Relaxed structures from a DFT study of these cases:
- MoO2Cl2 adsorbed on a full inhibitor layer of isopropanol (bound by iPrOH → C3H7O* + ½ H2; 3.9 per nm²) on bare Mo(110)
- the reaction MoO2Cl2 → MoO2Cl* + Cl* at a full inhibitor layer of isopropanol (bound by iPrOH → C3H7O* + ½ H2; 3.9 per nm²) on bare Mo(110)
- MoO2Cl2 adsorbed on a full inhibitor layer of isopropanol (bound by iPrOH → C3H7O* + ½ H2; 3.9 per nm²), less one molecule per cell, on bare Mo(110)
- the reaction MoO2Cl2 → MoO2Cl* + Cl* at a full inhibitor layer of isopropanol (bound by iPrOH → C3H7O* + ½ H2; 3.9 per nm²), less one molecule per cell, on bare Mo(110)

They can include metastable forms and reference structures, such as a clean host or a free molecule. Learned potentials proposed many of the starting structures, and made any amorphous part.

A slab (C18Cl2H42Mo89O8), relaxed in r2SCAN+rVV10 with the first 44 atoms held:
159
Lattice="12.9631 0 0 -6.1003 11.8623 0 0 0 27.5" pbc="T T F"
Mo 6.482 0 6
Mo 9.15 0.539 6
Mo 11.819 1.078 6
Mo 1.525 1.618 6
Mo 4.194 2.157 6
Mo 6.863 2.696 6
Mo 9.532 3.235 6
Mo -0.762 3.774 6
Mo 1.906 4.314 6
Mo 4.575 4.853 6
Mo 7.244 5.392 6
Mo -3.05 5.931 6
Mo -0.381 6.47 6
Mo 2.288 7.01 6
Mo 4.957 7.549 6
Mo 7.625 8.088 6
Mo -2.669 8.627 6
Mo 0 9.166 6
Mo 2.669 9.706 6
Mo 5.338 10.245 6
Mo -4.957 10.784 6
Mo -2.288 11.323 6
Mo 0 0 8.223
Mo 2.669 0.539 8.223
Mo 5.338 1.078 8.223
Mo 8.007 1.618 8.223
Mo 10.676 2.157 8.223
Mo 0.381 2.696 8.223
Mo 3.05 3.235 8.223
Mo 5.719 3.774 8.223
Mo 8.388 4.314 8.223
Mo -1.906 4.853 8.223
Mo 0.763 5.392 8.223
Mo 3.431 5.931 8.223
Mo 6.1 6.47 8.223
Mo 8.769 7.01 8.223
Mo -1.525 7.549 8.223
Mo 1.144 8.088 8.223
Mo 3.813 8.627 8.223
Mo 6.482 9.166 8.223
Mo -3.813 9.706 8.223
Mo -1.144 10.245 8.223
Mo 1.525 10.784 8.223
Mo 4.194 11.323 8.223
Mo 9.136 0.541 10.426
Mo 1.513 1.62 10.425
Mo 4.19 2.131 10.449
Mo 6.867 2.706 10.447
Mo -0.401 6.478 10.427
Mo 4.937 7.551 10.418
Mo 11.811 1.048 10.457
Mo 9.537 3.221 10.463
Mo -0.765 3.78 10.468
Mo 1.904 4.315 10.464
Mo 4.571 4.847 10.47
Mo 7.238 5.396 10.469
Mo 9.889 5.906 10.492
Mo 2.276 6.982 10.454
Mo 7.623 8.066 10.462
Mo -2.669 8.631 10.458
Mo 0.004 9.158 10.464
Mo 2.666 9.711 10.468
Mo 5.341 10.24 10.466
Mo -4.953 10.778 10.482
Mo -2.301 11.32 10.478
Mo 0.362 11.835 10.489
Mo 3.778 8.53 12.55
Mo 0.08 0.052 12.614
Mo 2.653 0.538 12.643
Mo 5.366 1.116 12.61
Mo 7.951 1.552 12.575
Mo 10.575 2.162 12.615
Mo 0.351 2.602 12.553
Mo 2.957 3.22 12.597
Mo 5.7 3.68 12.563
Mo -1.807 4.876 12.62
Mo 3.505 5.966 12.625
Mo 6.062 6.467 12.614
Mo 8.77 7.032 12.643
Mo -1.571 7.488 12.556
Mo 1.049 8.09 12.603
Mo 6.367 9.16 12.595
Mo -3.82 9.609 12.607
Mo 1.626 10.81 12.64
Mo 8.352 4.227 12.72
Mo 0.74 5.415 12.656
Mo -1.19 10.184 12.738
Mo 4.153 11.365 12.665
O 2.382 4.786 14.035
O 5.807 10.766 14.002
O 4.257 0.013 14.06
O 10.138 3.743 14.102
O 7.598 5.851 14.056
O 0.63 9.655 14.118
H 5.503 4.605 15.158
Cl -3.459 8.743 15.23
H 6.965 3.606 15.319
H 2.052 8.845 15.327
H -1.452 3.041 15.427
H 1.085 3.002 15.424
H -1.31 5.494 15.417
H 5.59 7.046 15.392
C 4.221 0.127 15.522
C 10.586 3.628 15.491
C 2.55 4.582 15.467
C 7.283 5.749 15.48
H 0.023 7.43 15.45
H 4.624 8.971 15.477
C 1.071 9.318 15.474
C 5.916 10.696 15.456
H -0.036 0.785 15.571
H 6.145 1.122 15.552
H 2.446 1.326 15.577
H 4.747 2.201 15.638
H 3.423 3.925 15.562
H 6.846 10.155 15.649
H -3.971 11.447 15.621
C 6.457 4.498 15.694
H 3.676 6.404 15.668
H 7.106 7.886 15.731
H 11.17 0.767 15.805
H 9.202 1.996 15.752
H 3.818 10.513 15.814
H 1.744 11.345 15.78
C 6.539 6.98 15.932
H -1.534 11.025 15.898
C 12.098 0.232 16.02
C 2.801 0.37 15.974
C 5.142 1.238 15.97
C 1.326 3.891 16.019
H 0.472 4.566 15.994
C -2.055 4.997 16.046
H 8.237 5.674 16.003
C 4.727 9.933 15.986
H 10.032 5.641 16.08
C 2.828 5.905 16.14
H 1.959 6.556 16.057
C 0.095 8.331 16.067
H -0.893 8.785 16.12
C 9.563 2.868 16.307
C 1.241 10.55 16.336
H 8.712 3.496 16.568
H 0.285 10.913 16.708
H 6.236 4.354 16.755
H 6.335 6.928 17.004
H 12.247 0.186 17.1
H 2.758 0.402 17.065
H 5.212 1.24 17.061
H 1.497 3.579 17.052
H -1.67 4.917 17.066
H 0.391 8.056 17.082
H 4.842 9.753 17.057
H 10.019 2.518 17.235
H 3.052 5.75 17.197
H 1.852 10.294 17.204
Mo -3.36 8.86 17.596
O -3.171 7.255 18.13
O -2.118 9.937 18.058
Cl 7.562 9.703 18.275

A slab (C18Cl2H42Mo89O8), relaxed in r2SCAN+rVV10 with the first 44 atoms held:
159
Lattice="12.9631 0 0 -6.1003 11.8623 0 0 0 27.5" pbc="T T F"
Mo 6.482 0 6
Mo 9.15 0.539 6
Mo 11.819 1.078 6
Mo 1.525 1.618 6
Mo 4.194 2.157 6
Mo 6.863 2.696 6
Mo 9.532 3.235 6
Mo -0.762 3.774 6
Mo 1.906 4.314 6
Mo 4.575 4.853 6
Mo 7.244 5.392 6
Mo -3.05 5.931 6
Mo -0.381 6.47 6
Mo 2.288 7.01 6
Mo 4.957 7.549 6
Mo 7.625 8.088 6
Mo -2.669 8.627 6
Mo 0 9.166 6
Mo 2.669 9.706 6
Mo 5.338 10.245 6
Mo -4.957 10.784 6
Mo -2.288 11.323 6
Mo 0 0 8.223
Mo 2.669 0.539 8.223
Mo 5.338 1.078 8.223
Mo 8.007 1.618 8.223
Mo 10.676 2.157 8.223
Mo 0.381 2.696 8.223
Mo 3.05 3.235 8.223
Mo 5.719 3.774 8.223
Mo 8.388 4.314 8.223
Mo -1.906 4.853 8.223
Mo 0.763 5.392 8.223
Mo 3.431 5.931 8.223
Mo 6.1 6.47 8.223
Mo 8.769 7.01 8.223
Mo -1.525 7.549 8.223
Mo 1.144 8.088 8.223
Mo 3.813 8.627 8.223
Mo 6.482 9.166 8.223
Mo -3.813 9.706 8.223
Mo -1.144 10.245 8.223
Mo 1.525 10.784 8.223
Mo 4.194 11.323 8.223
Mo 9.136 0.541 10.425
Mo 1.512 1.62 10.425
Mo 4.189 2.13 10.45
Mo 6.866 2.706 10.445
Mo -0.401 6.479 10.426
Mo 4.937 7.551 10.417
Mo 11.811 1.048 10.457
Mo 9.537 3.221 10.463
Mo -0.765 3.78 10.468
Mo 1.905 4.315 10.464
Mo 4.571 4.847 10.469
Mo 7.238 5.396 10.469
Mo 9.888 5.906 10.493
Mo 2.275 6.982 10.453
Mo 7.623 8.066 10.464
Mo -2.668 8.631 10.458
Mo 0.005 9.158 10.465
Mo 2.667 9.711 10.467
Mo 5.342 10.24 10.466
Mo -4.954 10.778 10.482
Mo -2.301 11.319 10.478
Mo 0.361 11.835 10.49
Mo 0.079 0.051 12.614
Mo 2.654 0.536 12.642
Mo 5.367 1.115 12.611
Mo 7.953 1.553 12.575
Mo 10.576 2.162 12.615
Mo 0.352 2.601 12.554
Mo 2.957 3.22 12.596
Mo 5.703 3.68 12.559
Mo -1.805 4.875 12.618
Mo 3.508 5.968 12.624
Mo 6.063 6.466 12.613
Mo 8.768 7.034 12.644
Mo -1.569 7.488 12.556
Mo 1.05 8.088 12.603
Mo 3.778 8.531 12.551
Mo 6.369 9.158 12.595
Mo -3.819 9.609 12.607
Mo 1.628 10.811 12.64
Mo 8.349 4.225 12.723
Mo 0.743 5.413 12.658
Mo -1.188 10.182 12.739
Mo 4.155 11.363 12.665
O 2.385 4.787 14.033
O 5.809 10.763 14.002
O 4.26 0.009 14.06
O 10.138 3.745 14.101
O 7.599 5.85 14.058
O 0.632 9.655 14.115
H 5.506 4.604 15.181
Cl -3.468 8.731 15.225
H 6.97 3.607 15.326
H 2.05 8.841 15.327
H -1.451 3.043 15.425
H 1.095 2.991 15.414
H -1.297 5.498 15.408
H 5.582 7.034 15.4
H 0.023 7.429 15.446
C 4.223 0.122 15.523
C 10.591 3.636 15.489
C 2.551 4.578 15.466
C 7.288 5.752 15.482
H 4.622 8.964 15.461
C 1.07 9.316 15.473
C 5.914 10.689 15.456
H -0.036 0.776 15.584
H 6.145 1.118 15.553
H 2.445 1.315 15.574
H 4.747 2.197 15.634
H 3.427 3.924 15.559
H -3.966 11.435 15.623
C 6.466 4.5 15.707
H 3.659 6.41 15.668
H 7.095 7.89 15.718
H 6.845 10.149 15.651
H 11.169 0.76 15.807
H 9.213 2.001 15.779
H 3.816 10.502 15.817
H 1.75 11.341 15.778
C 6.538 6.98 15.931
H -1.531 11.02 15.897
C 12.094 0.223 16.025
C 2.803 0.362 15.974
C 5.142 1.236 15.97
C 1.328 3.88 16.01
H 0.471 4.551 15.981
C -2.045 5.005 16.037
H 8.244 5.684 16.004
C 4.725 9.922 15.981
H 10.045 5.653 16.069
C 2.82 5.899 16.145
H 1.943 6.542 16.075
C 0.09 8.331 16.062
H -0.899 8.786 16.107
C 9.569 2.886 16.316
C 1.242 10.548 16.334
H 8.716 3.517 16.561
H 0.287 10.916 16.703
H 6.26 4.358 16.771
H 1.495 3.568 17.044
H 6.346 6.935 17.005
H 4.842 9.728 17.049
H 12.236 0.173 17.107
H 2.76 0.395 17.065
H 5.211 1.241 17.061
H -1.662 4.926 17.057
H 0.378 8.059 17.079
H 3.056 5.74 17.2
H 1.851 10.291 17.204
H 10.025 2.562 17.254
Mo -3.362 8.834 17.594
O -3.167 7.225 18.118
O -2.126 9.914 18.062
Cl 7.556 9.671 18.273

A slab (C18Cl2H42Mo89O8, net moment 0.9 μB), relaxed in r2SCAN+rVV10 with the first 44 atoms held:
159
Lattice="12.9631 0 0 -6.1003 11.8623 0 0 0 27.5" pbc="T T F"
Mo 6.482 0 6
Mo 9.15 0.539 6
Mo 11.819 1.078 6
Mo 1.525 1.618 6
Mo 4.194 2.157 6
Mo 6.863 2.696 6
Mo 9.532 3.235 6
Mo -0.762 3.774 6
Mo 1.906 4.314 6
Mo 4.575 4.853 6
Mo 7.244 5.392 6
Mo -3.05 5.931 6
Mo -0.381 6.47 6
Mo 2.288 7.01 6
Mo 4.957 7.549 6
Mo 7.625 8.088 6
Mo -2.669 8.627 6
Mo 0 9.166 6
Mo 2.669 9.706 6
Mo 5.338 10.245 6
Mo -4.957 10.784 6
Mo -2.288 11.323 6
Mo 0 0 8.223
Mo 2.669 0.539 8.223
Mo 5.338 1.078 8.223
Mo 8.007 1.618 8.223
Mo 10.676 2.157 8.223
Mo 0.381 2.696 8.223
Mo 3.05 3.235 8.223
Mo 5.719 3.774 8.223
Mo 8.388 4.314 8.223
Mo -1.906 4.853 8.223
Mo 0.763 5.392 8.223
Mo 3.431 5.931 8.223
Mo 6.1 6.47 8.223
Mo 8.769 7.01 8.223
Mo -1.525 7.549 8.223
Mo 1.144 8.088 8.223
Mo 3.813 8.627 8.223
Mo 6.482 9.166 8.223
Mo -3.813 9.706 8.223
Mo -1.144 10.245 8.223
Mo 1.525 10.784 8.223
Mo 4.194 11.323 8.223
Mo 9.136 0.54 10.427
Mo 1.512 1.621 10.425
Mo 6.866 2.706 10.446
Mo -0.401 6.477 10.427
Mo 4.937 7.551 10.415
Mo 11.811 1.048 10.457
Mo 4.189 2.131 10.451
Mo 9.537 3.221 10.463
Mo -0.766 3.78 10.468
Mo 1.904 4.316 10.465
Mo 4.572 4.847 10.47
Mo 7.238 5.397 10.471
Mo 9.888 5.906 10.494
Mo 2.275 6.982 10.453
Mo 7.623 8.067 10.465
Mo -2.669 8.631 10.458
Mo 0.004 9.159 10.463
Mo 2.666 9.711 10.468
Mo 5.341 10.24 10.465
Mo -4.955 10.779 10.48
Mo -2.304 11.319 10.479
Mo 0.361 11.836 10.49
Mo 0.079 0.052 12.614
Mo 2.653 0.538 12.643
Mo 5.367 1.115 12.611
Mo 7.952 1.55 12.576
Mo 10.576 2.161 12.616
Mo 0.352 2.6 12.554
Mo 2.955 3.219 12.596
Mo 5.704 3.68 12.562
Mo -1.806 4.873 12.62
Mo 3.509 5.968 12.625
Mo 6.062 6.471 12.615
Mo 8.77 7.03 12.646
Mo -1.566 7.487 12.551
Mo 1.052 8.089 12.602
Mo 3.778 8.53 12.551
Mo 6.363 9.159 12.591
Mo -3.811 9.61 12.603
Mo 1.626 10.809 12.642
Mo 8.352 4.227 12.72
Mo 0.744 5.411 12.655
Mo -1.183 10.183 12.739
Mo 4.151 11.366 12.665
O 2.387 4.789 14.034
O 5.805 10.764 13.997
O 4.256 0.007 14.057
O 10.138 3.74 14.101
O 7.593 5.847 14.055
O 0.627 9.652 14.116
H 5.502 4.596 15.163
Cl -3.494 8.747 15.205
H 6.968 3.6 15.318
H 2.043 8.83 15.326
H -1.453 3.045 15.432
H 1.094 2.986 15.404
H -1.293 5.497 15.392
H 5.58 7.032 15.395
H 0.046 7.389 15.409
C 4.219 0.114 15.522
C 10.589 3.64 15.491
C 2.552 4.571 15.466
C 7.28 5.745 15.481
H 4.614 8.965 15.455
C 1.058 9.294 15.472
C 5.906 10.69 15.454
H -0.045 0.777 15.584
H 6.147 1.098 15.556
H 2.449 1.32 15.584
H 4.755 2.185 15.644
H 3.426 3.915 15.555
H -3.974 11.44 15.614
C 6.46 4.491 15.696
H 3.665 6.4 15.682
H 7.093 7.882 15.734
H 6.836 10.151 15.651
H 11.158 0.762 15.799
H 9.214 2.006 15.799
H 3.806 10.502 15.812
H 1.718 11.318 15.819
C 6.531 6.972 15.932
H -1.541 11.008 15.892
C 12.083 0.225 16.022
C 2.799 0.359 15.972
C 5.145 1.219 15.973
C 1.327 3.872 16.006
H 0.471 4.544 15.98
C -2.045 5.014 16.025
H 8.236 5.676 16.004
H 10.046 5.664 16.045
C 0.079 8.29 16.03
H -0.918 8.727 16.045
C 4.716 9.922 15.976
H 1.95 6.533 16.092
C 2.825 5.887 16.154
C 9.566 2.9 16.323
C 1.212 10.511 16.357
H 8.711 3.532 16.557
H 0.252 10.863 16.728
H 6.243 4.346 16.758
H 1.493 3.554 17.037
H -1.667 4.948 17.047
H 6.33 6.919 17.005
H 4.833 9.728 17.044
H 12.221 0.174 17.103
H 2.754 0.378 17.063
H 5.214 1.218 17.064
H 0.34 8.019 17.055
H 3.062 5.719 17.207
H 1.817 10.242 17.225
H 10.019 2.592 17.268
Mo -3.323 8.792 17.617
O -3.216 7.161 18.114
O -2.051 9.845 18.07
Cl 7.59 9.711 18.22

A slab (C18Cl2H42Mo89O8), relaxed in r2SCAN+rVV10 with the first 44 atoms held:
159
Lattice="12.9631 0 0 -6.1003 11.8623 0 0 0 27.5" pbc="T T F"
Mo 6.482 0 6
Mo 9.15 0.539 6
Mo 11.819 1.078 6
Mo 1.525 1.618 6
Mo 4.194 2.157 6
Mo 6.863 2.696 6
Mo 9.532 3.235 6
Mo -0.762 3.774 6
Mo 1.906 4.314 6
Mo 4.575 4.853 6
Mo 7.244 5.392 6
Mo -3.05 5.931 6
Mo -0.381 6.47 6
Mo 2.288 7.01 6
Mo 4.957 7.549 6
Mo 7.625 8.088 6
Mo -2.669 8.627 6
Mo 0 9.166 6
Mo 2.669 9.706 6
Mo 5.338 10.245 6
Mo -4.957 10.784 6
Mo -2.288 11.323 6
Mo 0 0 8.223
Mo 2.669 0.539 8.223
Mo 5.338 1.078 8.223
Mo 8.007 1.618 8.223
Mo 10.676 2.157 8.223
Mo 0.381 2.696 8.223
Mo 3.05 3.235 8.223
Mo 5.719 3.774 8.223
Mo 8.388 4.314 8.223
Mo -1.906 4.853 8.223
Mo 0.763 5.392 8.223
Mo 3.431 5.931 8.223
Mo 6.1 6.47 8.223
Mo 8.769 7.01 8.223
Mo -1.525 7.549 8.223
Mo 1.144 8.088 8.223
Mo 3.813 8.627 8.223
Mo 6.482 9.166 8.223
Mo -3.813 9.706 8.223
Mo -1.144 10.245 8.223
Mo 1.525 10.784 8.223
Mo 4.194 11.323 8.223
Mo 9.156 0.533 10.39
Mo 11.807 1.061 10.448
Mo 1.509 1.631 10.445
Mo 4.186 2.157 10.418
Mo -0.407 6.481 10.443
Mo 4.952 7.551 10.428
Mo -4.976 10.77 10.437
Mo 0.391 11.814 10.417
Mo 6.863 2.714 10.472
Mo 9.533 3.223 10.488
Mo -0.769 3.778 10.479
Mo 1.872 4.344 10.453
Mo 4.565 4.859 10.465
Mo 7.228 5.365 10.503
Mo 9.903 5.907 10.497
Mo 2.274 6.994 10.455
Mo 7.625 8.061 10.451
Mo -2.668 8.638 10.486
Mo -0.006 9.145 10.5
Mo 2.675 9.697 10.461
Mo 5.345 10.242 10.462
Mo -2.286 11.309 10.464
Mo 5.35 1.023 12.53
Mo 3.789 8.558 12.534
Mo 2.528 0.525 12.603
Mo 7.955 1.534 12.573
Mo 10.625 2.157 12.603
Mo 0.349 2.578 12.609
Mo 3.079 3.275 12.64
Mo 0.741 5.424 12.647
Mo 3.507 5.973 12.599
Mo 6.077 6.39 12.627
Mo 8.749 6.986 12.609
Mo 1.064 8.107 12.627
Mo 6.474 9.138 12.613
Mo -3.822 9.662 12.636
Mo 1.613 10.812 12.573
Mo 4.171 11.333 12.633
Mo 6.821 11.84 12.592
Mo -1.815 4.911 12.65
Mo -1.66 7.518 12.689
Mo 5.659 3.58 12.756
Mo 8.382 4.307 12.835
Mo -1.21 10.326 12.82
O 1.998 2.121 13.989
O 2.377 4.906 14.022
O 10.267 3.67 14.142
O 0.715 9.659 14.133
O 5.766 10.693 14.055
O 7.603 5.988 14.152
O -2.332 9.193 14.202
O 4.967 0.073 14.281
Mo 3.909 1.678 14.551
Cl 7.306 2.875 14.571
H 7.664 8.338 15.17
H 2.416 9.526 15.214
H 7.806 0.022 15.34
H 0.646 0.455 15.297
H -1.153 3.072 15.311
H 4.127 6.448 15.34
C 1.368 9.749 15.444
H -3.41 11.271 15.41
C 10.799 3.461 15.487
C 2.64 4.896 15.458
H 6.019 7.769 15.499
C 6.006 10.78 15.492
H 11.975 1.057 15.606
H 9.771 1.564 15.647
H 3.409 4.129 15.606
H -1.56 5.508 15.598
C 7.528 6.247 15.587
H 2.492 7.028 15.645
C -2.266 9.462 15.638
H 5.751 5.022 15.719
H 6.751 10.016 15.704
C 12.682 0.267 15.846
C 7.068 7.666 15.794
H -1.303 9.945 15.79
H 1.025 3.541 15.869
H 8.552 6.139 15.943
C 3.199 6.235 15.877
H 0.591 7.783 15.915
H 3.947 11.166 15.94
H 0.608 5.264 16.02
H -1.564 7.468 16.019
H 4.388 9.448 15.977
C 1.269 11.147 16.02
H -4.322 9.915 16.085
C -3.353 10.409 16.078
C 1.384 4.516 16.199
C -2.048 4.766 16.23
H -3.307 7.686 16.202
C 4.727 10.457 16.222
H 0.234 11.433 16.205
C 9.982 2.445 16.258
C 6.618 5.279 16.33
C -2.336 8.148 16.37
C 0.855 8.711 16.425
H 9.933 5.136 16.525
H 9.034 2.869 16.589
H 7.117 4.356 16.611
H 7.173 7.951 16.844
H -0.049 0.307 16.913
Cl 3.961 1.889 16.93
H 3.404 6.234 16.951
H -0.008 9.065 16.984
H 1.814 11.178 16.967
H 10.543 2.133 17.141
H -1.455 4.624 17.136
H 1.643 8.49 17.149
H -3.136 10.783 17.081
H 6.258 5.759 17.242
H 1.589 4.465 17.27
H 4.881 10.518 17.302
H -2.208 8.3 17.445

A slab (C15Cl2H35Mo89O7), relaxed in r2SCAN+rVV10 with the first 44 atoms held:
148
Lattice="12.9631 0 0 -6.1003 11.8623 0 0 0 25" pbc="T T F"
Mo 6.482 0 6
Mo 9.15 0.539 6
Mo 11.819 1.078 6
Mo 1.525 1.618 6
Mo 4.194 2.157 6
Mo 6.863 2.696 6
Mo 9.532 3.235 6
Mo -0.762 3.774 6
Mo 1.906 4.314 6
Mo 4.575 4.853 6
Mo 7.244 5.392 6
Mo -3.05 5.931 6
Mo -0.381 6.47 6
Mo 2.288 7.01 6
Mo 4.957 7.549 6
Mo 7.625 8.088 6
Mo -2.669 8.627 6
Mo 0 9.166 6
Mo 2.669 9.706 6
Mo 5.338 10.245 6
Mo -4.957 10.784 6
Mo -2.288 11.323 6
Mo 0 0 8.223
Mo 2.669 0.539 8.223
Mo 5.338 1.078 8.223
Mo 8.007 1.618 8.223
Mo 10.676 2.157 8.223
Mo 0.381 2.696 8.223
Mo 3.05 3.235 8.223
Mo 5.719 3.774 8.223
Mo 8.388 4.314 8.223
Mo -1.906 4.853 8.223
Mo 0.763 5.392 8.223
Mo 3.431 5.931 8.223
Mo 6.1 6.47 8.223
Mo 8.769 7.01 8.223
Mo -1.525 7.549 8.223
Mo 1.144 8.088 8.223
Mo 3.813 8.627 8.223
Mo 6.482 9.166 8.223
Mo -3.813 9.706 8.223
Mo -1.144 10.245 8.223
Mo 1.525 10.784 8.223
Mo 4.194 11.323 8.223
Mo 9.121 0.525 10.412
Mo 1.517 1.621 10.435
Mo 4.181 2.135 10.449
Mo 9.875 5.931 10.441
Mo -0.382 6.47 10.432
Mo 2.289 6.993 10.44
Mo 4.945 7.544 10.421
Mo -2.666 8.637 10.441
Mo 11.825 1.051 10.456
Mo 6.879 2.709 10.482
Mo 9.528 3.242 10.471
Mo -0.753 3.758 10.459
Mo 1.894 4.301 10.504
Mo 4.574 4.841 10.482
Mo 7.23 5.394 10.481
Mo 7.617 8.063 10.456
Mo 0.005 9.16 10.459
Mo 2.66 9.7 10.458
Mo 5.333 10.231 10.46
Mo -4.963 10.783 10.473
Mo -2.298 11.324 10.471
Mo 0.365 11.852 10.494
Mo 10.593 1.973 12.538
Mo 5.664 3.681 12.542
Mo 0.086 0.003 12.612
Mo 2.615 0.573 12.628
Mo 5.359 1.133 12.611
Mo 2.931 3.224 12.636
Mo -1.861 4.912 12.642
Mo 3.51 5.973 12.618
Mo 6.12 6.444 12.65
Mo 8.817 7.028 12.604
Mo -1.576 7.565 12.565
Mo 1.051 8.094 12.619
Mo 3.798 8.515 12.559
Mo 6.411 9.122 12.614
Mo -3.841 9.635 12.559
Mo 1.618 10.827 12.641
Mo 4.145 11.197 12.646
Mo 7.945 1.54 12.694
Mo 0.284 2.661 12.732
Mo 0.799 5.524 12.711
Mo -1.231 10.181 12.727
Mo 8.541 4.232 12.838
O 4.226 0.006 14.039
O -0.318 4.323 13.95
O 2.461 4.81 14.066
O 7.703 5.93 14.058
O 0.581 9.69 14.1
O 5.798 10.748 14.053
O 11.776 2.045 14.181
Mo 10.694 3.624 14.638
Cl 8.327 2.744 14.967
H 5.163 8.52 15.295
H 1.819 8.738 15.404
C 4.16 0.029 15.494
C 2.668 4.753 15.51
C 7.682 5.989 15.525
C 0.948 9.401 15.483
C 5.908 10.541 15.493
H 2.02 0.3 15.58
H 3.879 2.152 15.637
H 1.706 2.818 15.592
H 3.704 4.411 15.625
H 6.053 4.591 15.646
H 5.545 6.291 15.644
H 3.2 6.841 15.609
H -3.823 7.564 15.628
H -0.422 7.735 15.599
H 7.459 8.131 15.63
H -3.557 10.467 15.552
H 2.16 11.175 15.615
H 5.576 1.647 15.667
H 3.937 9.723 15.731
H 6.95 10.241 15.655
H -1.215 11.148 15.821
H 8.41 5.252 15.857
H 1.493 6.485 15.947
C 4.974 9.418 15.894
C -3.319 11.462 15.943
H 10.719 0.321 16.018
H 12.433 0.737 16.007
C 4.568 1.391 16.006
C 6.306 5.592 16.005
C 8.131 7.351 15.993
C 1.713 3.763 16.144
C 2.518 6.138 16.094
H 0.696 4.154 16.161
C -0.179 8.644 16.157
H -1.089 9.243 16.226
C 1.391 10.662 16.199
C 5.62 11.815 16.254
H 0.576 11.366 16.36
Cl -2.241 4.75 16.719
H 5.108 9.169 16.949
H -3.366 11.428 17.034
H 4.55 1.399 17.099
H 6.283 5.58 17.098
H 8.149 7.37 17.085
H 2.031 3.562 17.17
H 2.729 6.115 17.165
H 0.117 8.354 17.168
H 1.811 10.398 17.173
H 5.672 11.608 17.325

A slab (C15Cl2H35Mo89O7), relaxed in r2SCAN+rVV10 with the first 44 atoms held:
148
Lattice="12.9631 0 0 -6.1003 11.8623 0 0 0 25" pbc="T T F"
Mo 6.482 0 6
Mo 9.15 0.539 6
Mo 11.819 1.078 6
Mo 1.525 1.618 6
Mo 4.194 2.157 6
Mo 6.863 2.696 6
Mo 9.532 3.235 6
Mo -0.762 3.774 6
Mo 1.906 4.314 6
Mo 4.575 4.853 6
Mo 7.244 5.392 6
Mo -3.05 5.931 6
Mo -0.381 6.47 6
Mo 2.288 7.01 6
Mo 4.957 7.549 6
Mo 7.625 8.088 6
Mo -2.669 8.627 6
Mo 0 9.166 6
Mo 2.669 9.706 6
Mo 5.338 10.245 6
Mo -4.957 10.784 6
Mo -2.288 11.323 6
Mo 0 0 8.223
Mo 2.669 0.539 8.223
Mo 5.338 1.078 8.223
Mo 8.007 1.618 8.223
Mo 10.676 2.157 8.223
Mo 0.381 2.696 8.223
Mo 3.05 3.235 8.223
Mo 5.719 3.774 8.223
Mo 8.388 4.314 8.223
Mo -1.906 4.853 8.223
Mo 0.763 5.392 8.223
Mo 3.431 5.931 8.223
Mo 6.1 6.47 8.223
Mo 8.769 7.01 8.223
Mo -1.525 7.549 8.223
Mo 1.144 8.088 8.223
Mo 3.813 8.627 8.223
Mo 6.482 9.166 8.223
Mo -3.813 9.706 8.223
Mo -1.144 10.245 8.223
Mo 1.525 10.784 8.223
Mo 4.194 11.323 8.223
Mo 9.138 0.525 10.393
Mo 11.848 1.049 10.426
Mo 1.525 1.623 10.414
Mo 9.535 3.234 10.441
Mo 7.21 5.407 10.447
Mo 4.931 7.557 10.434
Mo 7.627 8.069 10.443
Mo -2.667 8.652 10.432
Mo 4.185 2.141 10.453
Mo 6.862 2.712 10.471
Mo -0.752 3.783 10.508
Mo 1.899 4.303 10.498
Mo 4.57 4.838 10.482
Mo -3.05 5.931 10.464
Mo -0.399 6.463 10.461
Mo 2.278 6.98 10.455
Mo -0.005 9.156 10.475
Mo 2.655 9.709 10.465
Mo 5.336 10.23 10.461
Mo -4.951 10.778 10.468
Mo -2.289 11.327 10.466
Mo 0.368 11.854 10.491
Mo 10.647 2.02 12.528
Mo -3.836 9.637 12.55
Mo 0.079 0.028 12.589
Mo 2.615 0.585 12.627
Mo 5.296 1.076 12.582
Mo 2.967 3.232 12.614
Mo 3.515 5.964 12.643
Mo 6.07 6.468 12.633
Mo 8.794 7.078 12.587
Mo -1.557 7.485 12.617
Mo 1.106 8.134 12.637
Mo 3.787 8.522 12.561
Mo 6.431 9.147 12.619
Mo 1.615 10.858 12.63
Mo 7.987 1.604 12.693
Mo 0.272 2.609 12.716
Mo 5.701 3.618 12.665
Mo 8.385 4.384 12.685
Mo 0.81 5.568 12.727
Mo -1.183 10.124 12.737
Mo 4.157 11.282 12.651
Mo -1.941 4.751 12.768
O -1.308 3.081 14.01
O 7.319 3.157 13.999
O 7.655 6.02 14.028
O 5.824 10.722 14.01
O -1.908 11.818 14.025
O 2.427 4.802 14.066
O 0.636 9.718 14.145
Mo 9.494 3.047 14.419
Cl -0.923 6.041 14.63
H 2.021 8.969 15.435
H 2.315 11.426 15.376
C 4.208 0.019 15.479
H 5.531 1.734 15.529
H 1.616 2.786 15.535
C 2.603 4.705 15.511
C 7.797 5.988 15.485
H -3.77 7.636 15.502
H 5.229 8.657 15.531
C 1.137 9.615 15.52
C 6 10.673 15.461
H -0.444 0.926 15.573
H 3.803 2.123 15.606
H 3.615 4.303 15.64
H -3.43 10.382 15.639
H 7.045 10.372 15.602
H 2.07 0.19 15.68
H 6.234 4.534 15.742
H 8.584 5.247 15.677
H 3.266 6.748 15.666
H 7.503 8.106 15.76
H -1.106 11.192 15.78
H 10.833 0.501 15.893
C 4.565 1.415 15.935
H 5.694 6.225 15.882
H 4.034 9.92 15.87
C 11.868 0.184 16.043
H 0.566 4.143 15.972
H 1.539 6.511 15.994
C 8.252 7.342 15.979
H -0.19 7.978 15.995
C 5.072 9.621 16.025
C 1.579 10.967 16.044
C -3.221 11.392 16.008
C 1.577 3.743 16.069
C 6.503 5.524 16.111
C 2.532 6.082 16.13
H 0.751 11.669 16.145
C 0.125 8.931 16.414
H -0.768 9.537 16.573
Cl 9.295 2.738 16.772
H 4.628 1.445 17.026
H 2.038 10.846 17.028
H 12.065 0.174 17.117
H 1.775 3.553 17.126
H 8.409 7.298 17.06
H 5.245 9.499 17.097
H -3.207 11.368 17.101
H 6.626 5.467 17.195
H 2.741 6.016 17.201
H 0.58 8.744 17.39
